Relaxed surfaces of SrPbAl4B4O14 (R-3)

Miller indices refer to the conventional cell with roughly a = 4.9 Å, c = 47.8 Å. A slab's termination, or an adsorbate's site, needn't be the most stable one. Unless it was free, the lattice is the bulk crystal's, which may come from another functional.

A (01-18) slab (12 Al, 12 B, 42 O, 3 Pb and 3 Sr atoms), relaxed in r2SCAN with the first 24 atoms held:
72
Lattice="4.9257 0 0 0 19.6671 0 0 0 24.558" pbc="T T F"
O 0.9 0.229 11.18
O 4.025 10.097 11.207
Al 2.463 1.064 11.297
Al 2.463 10.931 11.32
O 0.444 5.982 11.452
O 4.48 15.852 11.477
O 1.344 9.653 11.834
O 3.58 19.449 11.81
B 0 9.543 12.079
B 0 19.345 12.057
O 2.463 2.433 12.267
Pb 2.463 7.366 12.279
O 2.463 12.299 12.291
Sr 2.463 17.2 12.279
B 0 5.189 12.479
B 0 15.054 12.501
O 3.582 5.079 12.724
O 1.346 14.95 12.749
O 4.482 8.751 13.106
O 0.446 18.548 13.081
Al 2.463 3.802 13.238
Al 2.463 13.669 13.261
O 0.9 4.635 13.351
O 4.026 14.504 13.378
O 2.911 2.607 7.591
O 2.036 12.518 7.617
O 2.662 8.625 8.356
O 2.418 18.614 8.437
O 0.79 1.796 8.521
B 2.143 2.011 8.521
O 4.154 11.706 8.535
B 2.803 11.927 8.546
Al 4.273 2.803 8.714
Pb 4.767 9.281 8.741
Al 0.685 12.68 8.754
Sr 0.033 19.084 8.814
O 1.039 7.039 9.015
B 2.349 7.485 9.016
O 3.833 16.838 9.043
B 2.577 17.423 9.034
O 4.649 4.339 9.256
O 0.34 14.211 9.323
O 2.984 1.646 9.646
O 1.986 11.539 9.67
Al 4.814 5.936 9.772
O 3.299 6.865 9.828
Al 0.11 15.812 9.796
O 1.542 16.87 9.813
O 1.627 7.868 14.73
O 3.384 17.529 14.745
Al 0.112 8.797 14.786
Al 4.816 18.587 14.762
O 2.94 3.194 14.888
O 1.942 13.086 14.912
O 4.586 0.522 15.235
O 0.277 10.394 15.302
B 2.577 7.247 15.542
O 3.886 7.693 15.543
B 2.348 16.977 15.524
O 1.092 17.562 15.515
Sr 4.893 15.316 15.744
Al 4.241 2.053 15.804
Pb 0.159 5.451 15.817
Al 0.652 11.93 15.844
B 2.122 2.805 16.012
O 0.772 3.027 16.023
B 2.783 12.721 16.037
O 4.136 12.936 16.037
O 2.507 15.786 16.121
O 2.263 6.107 16.202
O 2.889 2.215 16.941
O 2.015 12.126 16.968

A (0001) slab (8 Al, 8 B, 28 O, 2 Pb and 2 Sr atoms), relaxed in r2SCAN:
48
Lattice="4.9257 0 0 0 8.5316 0 0 0 31.4435" pbc="T T F"
Pb 0.208 0.179 8.191
O 1.432 6.293 9.01
B 0.16 5.911 9.33
O 4.184 7.013 9.346
O 2.166 0.303 9.367
B 2.603 1.638 9.449
O 3.977 1.825 9.391
O 1.696 2.612 9.426
O 4.632 4.685 9.555
Al 2.553 7.172 10.012
Al 0.151 3.107 10.123
O 2.417 7.069 11.678
O 0.068 2.905 11.792
Al 2.474 7.108 13.363
Al 4.917 2.856 13.461
B 0.021 8.526 14.05
O 4.068 7.472 14.06
O 1.374 8.295 14.098
O 4.476 1.282 14.154
O 3.773 3.981 14.218
B 2.438 4.28 14.155
O 2.023 5.586 14.157
O 1.512 3.275 14.276
Sr 2.463 1.422 15.722
Sr 0 5.688 15.722
O 1.153 7.395 17.225
O 3.414 8.101 17.168
O 0.45 1.562 17.289
O 3.552 3.08 17.345
O 2.903 5.789 17.286
B 2.488 7.095 17.289
B 4.905 2.849 17.394
O 0.858 3.903 17.384
Al 0.009 8.519 17.983
Al 2.452 4.268 18.081
O 4.857 8.471 19.652
O 2.508 4.306 19.766
Al 4.775 8.269 21.321
Al 2.373 4.204 21.431
O 0.294 6.691 21.889
O 3.229 0.232 22.018
B 2.323 1.205 21.995
O 0.948 1.019 22.053
O 2.76 2.541 22.077
O 0.742 4.362 22.097
B 4.765 5.464 22.114
O 3.494 5.083 22.434
Pb 4.718 2.664 23.252

A (1 0 -1 10) slab (16 Al, 16 B, 56 O, 4 Pb and 4 Sr atoms), relaxed in r2SCAN:
96
Lattice="4.9257 0 0 0 21.4379 0 0 0 28.1962" pbc="T T F"
Pb 2.53 7.689 7.215
O 4.477 8.418 7.33
O 4.808 10.978 8.609
O 1.244 12.955 8.639
O 1.359 2.027 8.685
O 2.768 16.287 8.661
B 2.537 2.442 8.761
O 3.723 2.842 8.781
Al 4.909 9.3 8.79
B 0.049 12.302 8.811
O 1.661 8.669 9.113
O 3.952 13.135 9.198
Sr 0.148 15.296 9.155
Al 2.398 17.695 9.429
O 0.713 18.068 9.592
Al 0.096 2.371 9.942
Al 2.408 12.9 9.947
O 3.853 8.642 10.032
B 2.517 8.758 10.228
O 3.458 18.733 10.321
B 4.839 18.827 10.404
O 4.628 0.947 10.739
O 0.69 3.728 10.765
O 2.005 14.385 10.848
O 2.275 11.541 10.936
O 0.455 19.645 11.354
O 2.005 8.875 11.493
B 2.582 15.417 11.491
O 3.942 15.658 11.522
B 0.163 4.677 11.597
O 3.758 4.834 11.782
Al 4.914 21.248 11.947
O 1.73 16.368 12.079
O 1.045 5.55 12.212
Al 2.422 10.475 12.216
Pb 4.858 7.695 12.455
Sr 2.452 18.663 12.748
Al 0.152 15.943 12.848
O 4.044 10.23 12.881
Al 2.547 5.071 13.02
O 3.495 21.01 12.975
O 1.198 0.094 13.203
O 4.609 17.563 13.509
B 2.498 0.311 13.574
O 1.328 10.782 13.579
B 4.891 11.043 13.582
O 3.022 6.584 13.829
O 2.292 3.786 14.1
O 0.171 14.823 14.096
O 4.367 12.025 14.367
B 2.497 7.565 14.614
O 1.134 7.827 14.618
B 4.891 18.298 14.622
O 2.78 1.046 14.687
O 1.265 18.514 14.993
Al 4.842 13.537 15.176
O 3.894 19.036 15.221
Al 2.311 2.665 15.348
O 3.345 8.379 15.315
Sr 0.011 21.384 15.448
Pb 2.531 10.914 15.741
Al 0.041 8.134 15.98
O 1.418 13.058 15.985
O 0.732 2.24 16.117
Al 2.475 18.799 16.249
O 3.63 13.774 16.414
B 2.3 13.931 16.599
O 3.447 2.95 16.674
B 4.806 3.192 16.706
O 0.458 9.734 16.704
O 2.008 20.402 16.842
O 0.458 4.224 17.348
O 0.188 7.067 17.26
O 1.773 14.88 17.432
O 2.761 17.661 17.457
B 2.55 21.219 17.793
O 3.93 21.314 17.875
B 4.872 9.85 17.968
Al 0.055 5.708 18.249
O 3.535 9.966 18.164
Al 2.367 16.237 18.254
O 1.75 0.541 18.604
Al 0.065 0.914 18.767
Sr 2.315 3.312 19.042
O 3.437 5.473 18.998
O 0.802 9.939 19.084
B 2.414 6.306 19.385
Al 2.479 9.308 19.407
O 3.666 15.767 19.415
B 4.852 16.166 19.435
O 4.621 2.321 19.536
O 1.104 16.582 19.512
O 1.219 5.653 19.557
O 2.58 7.63 19.588
O 2.912 10.19 20.866
Pb 4.858 10.919 20.982

A (11-20) slab (20 Al, 20 B, 70 O, 5 Pb and 5 Sr atoms), relaxed in r2SCAN with the first 36 atoms held:
120
Lattice="8.5316 0 0 2.8439 16.0435 0 0 0 27.4891" pbc="T T F"
O 8.657 1.564 11.727
O 5.562 6.414 11.725
O 2.456 1.564 12.182
O 3.234 6.414 12.182
O 5.95 1.564 12.399
O 8.268 6.414 12.401
O 7.373 9.63 12.626
O 9.691 14.48 12.627
O 3.876 9.63 12.844
O 4.654 14.48 12.845
O 10.08 9.63 13.301
O 6.984 14.48 13.299
Sr 0 0 13.745
B 5.688 1.622 13.745
Al 2.844 2.312 13.745
O 2.844 3.991 13.745
Al 2.844 5.669 13.745
B 8.532 6.361 13.745
Pb 5.688 8.022 13.745
B 2.844 9.682 13.745
Al 8.532 10.375 13.745
O 8.532 12.053 13.745
Al 8.532 13.731 13.745
B 5.688 14.422 13.745
O 4.391 1.564 14.19
O 1.296 6.414 14.188
O 6.722 1.564 14.644
O 7.5 6.414 14.645
O 1.684 1.564 14.862
O 4.002 6.414 14.863
O 3.108 9.63 15.089
O 5.425 14.48 15.09
O 8.142 9.63 15.307
O 8.919 14.48 15.307
O 5.814 9.63 15.764
O 2.718 14.48 15.762
O 7.214 10.35 7.877
O 3.848 10.232 8.029
O 2.419 0.084 8.055
O 3.191 3.238 8.176
Pb 5.698 9.033 8.322
O 9.099 15.696 8.27
O 9.068 12.526 8.523
O 6.728 14.251 8.468
O 10.037 9.827 8.629
Al 3.019 1.616 8.735
Al 8.6 10.876 8.731
Al 8.413 14.056 8.78
B 5.719 15.024 8.809
O 1.478 5.416 8.918
B 2.847 9.996 8.867
Sr 2.961 15.972 8.93
B 5.877 0.732 9.038
Al 3.026 4.602 9.117
O 4.573 1.065 9.332
B 8.88 5.802 9.321
O 6.865 1.449 9.681
O 7.773 6.212 9.73
O 1.712 1.813 9.956
O 5.048 14.841 10.042
O 4.056 5.39 10.176
O 3.156 9.75 10.256
O 8.244 10.343 10.534
O 8.701 14.428 10.521
O 5.903 9.809 10.781
O 2.575 14.379 10.764
Pb 9.865 8.66 11.028
Al 7.103 2.277 11.236
O 7.128 3.961 11.226
Al 4.201 13.795 11.234
B 1.422 1.691 11.286
B 7.16 9.976 11.295
Al 4.352 10.453 11.331
B 9.829 14.368 11.274
Al 7.092 5.64 11.374
B 4.266 6.073 11.368
O 4.377 12.138 11.361
Sr 7.026 15.994 11.484
Sr 4.349 0.049 16.006
O 6.998 3.905 16.128
B 7.109 9.971 16.121
Al 4.284 10.404 16.115
B 1.546 1.676 16.215
Al 7.024 5.59 16.158
B 4.215 6.068 16.194
B 9.954 14.352 16.203
Al 7.174 2.249 16.255
O 4.247 12.082 16.263
Al 4.272 13.767 16.253
Pb 1.511 7.383 16.462
O 8.8 1.665 16.725
O 5.472 6.234 16.708
O 2.674 1.615 16.968
O 3.131 5.701 16.955
O 8.219 6.293 17.233
O 7.32 10.653 17.314
O 6.327 1.202 17.447
O 9.664 14.231 17.533
O 3.603 9.831 17.759
O 4.51 14.595 17.808
B 2.495 10.241 18.168
O 6.802 14.979 18.157
Al 8.35 11.442 18.372
B 5.498 15.312 18.451
Sr 8.414 0.071 18.559
B 8.529 6.047 18.622
O 9.898 10.627 18.572
B 5.657 1.02 18.68
Al 2.962 1.987 18.709
Al 2.776 5.167 18.758
Al 8.356 14.427 18.754
O 1.339 6.216 18.86
O 4.648 1.793 19.021
O 2.308 3.518 18.966
O 2.276 0.348 19.219
Pb 5.678 7.011 19.167
O 8.184 12.805 19.313
O 8.957 15.959 19.434
O 7.527 5.812 19.46
O 4.161 5.693 19.612
